Relaxed crystal structures

O (C2/m), relaxed in r2SCAN+D4:
{"group": "C2/m", "cell": {"a": 4.566, "b": 3.425, "c": 4.272, "beta": 118.47}, "sites": [["O", "4i", 0.0713, 0, 0.1605]]}

O (C2/m), relaxed in r2SCAN+D4:
{"group": "C2/m", "cell": {"a": 8.295, "b": 5.962, "c": 4.149, "beta": 114.47}, "sites": [["O", "8j", 0.0307, 0.2502, 0.1592], ["O", "4i", 0.2144, 0, 0.1721], ["O", "4i", 0.8471, 0, 0.1467]]}

O (Fmmm), relaxed in r2SCAN+D4:
{"group": "Fmmm", "cell": {"a": 4.557, "b": 3.428, "c": 7.506}, "sites": [["O", "8i", 0, 0, 0.0803]]}

O (Aea2), relaxed in r2SCAN+D4:
{"group": "Aea2", "cell": {"a": 5.691, "b": 5.302, "c": 5.883}, "sites": [["O", "4a", 0, 0, 0], ["O", "8b", 0.1167, 0.159, 0.1107]]}

O (P3121), relaxed in r2SCAN+D4:
{"group": "P3_121", "cell": {"a": 3.793, "c": 3.04}, "sites": [["O", "3a", 0.1512, 0, "1/3"]]}

O (Cmcm), no spin, relaxed in r2SCAN+D4:
{"group": "Cmcm", "cell": {"a": 3.241, "b": 6.763, "c": 2.161}, "sites": [["O", "4c", 0, 0.0714, 0.25]]}

O (R-3), relaxed in r2SCAN+D4:
{"group": "R-3", "cell": {"a": 8.487, "c": 3.562}, "sites": [["O", "18f", 0.128, 0.1686, 0.0834]]}

O (C2/m), relaxed in r2SCAN:
{"group": "C2/m", "cell": {"a": 8.413, "b": 6.04, "c": 4.215, "beta": 114.15}, "sites": [["O", "8j", 0.03, 0.2474, 0.1563], ["O", "4i", 0.2108, 0, 0.1681], ["O", "4i", 0.8491, 0, 0.1449]]}

O (I4/mmm), relaxed in r2SCAN+D4:
{"group": "I4/mmm", "cell": {"a": 2.842, "c": 7.315}, "sites": [["O", "4e", 0, 0, 0.0824]]}
